Relaxed crystal structures

BaSrTi2O6 (P4/mmm), relaxed in HSE06:
{"group": "P4/mmm", "cell": {"a": 3.936, "c": 7.869}, "sites": [["Ba", "1a", 0, 0, 0], ["Sr", "1b", 0, 0, 0.5], ["Ti", "2h", 0.5, 0.5, 0.255], ["O", "1c", 0.5, 0.5, 0], ["O", "1d", 0.5, 0.5, 0.5], ["O", "4i", 0, 0.5, 0.258]]}

RaSrTi2O6 (P4/mmm), relaxed in HSE06:
{"group": "P4/mmm", "cell": {"a": 3.964, "c": 7.927}, "sites": [["Ra", "1a", 0, 0, 0], ["Sr", "1b", 0, 0, 0.5], ["Ti", "2h", 0.5, 0.5, 0.2583], ["O", "1c", 0.5, 0.5, 0], ["O", "1d", 0.5, 0.5, 0.5], ["O", "4i", 0, 0.5, 0.2627]]}

BaCaTi2O6 (P4/mmm), relaxed in HSE06:
{"group": "P4/mmm", "cell": {"a": 3.913, "c": 7.812}, "sites": [["Ba", "1a", 0, 0, 0], ["Ca", "1b", 0, 0, 0.5], ["Ti", "2h", 0.5, 0.5, 0.2583], ["O", "1c", 0.5, 0.5, 0], ["O", "1d", 0.5, 0.5, 0.5], ["O", "4i", 0, 0.5, 0.2636]]}

BaSrZr2O6 (P4/mmm), relaxed in HSE06:
{"group": "P4/mmm", "cell": {"a": 4.165, "c": 8.327}, "sites": [["Ba", "1a", 0, 0, 0], ["Sr", "1b", 0, 0, 0.5], ["Zr", "2h", 0.5, 0.5, 0.2533], ["O", "1c", 0.5, 0.5, 0], ["O", "1d", 0.5, 0.5, 0.5], ["O", "4i", 0, 0.5, 0.2563]]}

RaCaTi2O6 (P4/mmm), relaxed in HSE06:
{"group": "P4/mmm", "cell": {"a": 3.94, "c": 7.867}, "sites": [["Ra", "1a", 0, 0, 0], ["Ca", "1b", 0, 0, 0.5], ["Ti", "2h", 0.5, 0.5, 0.2615], ["O", "1c", 0.5, 0.5, 0], ["O", "1d", 0.5, 0.5, 0.5], ["O", "4i", 0, 0.5, 0.2683]]}
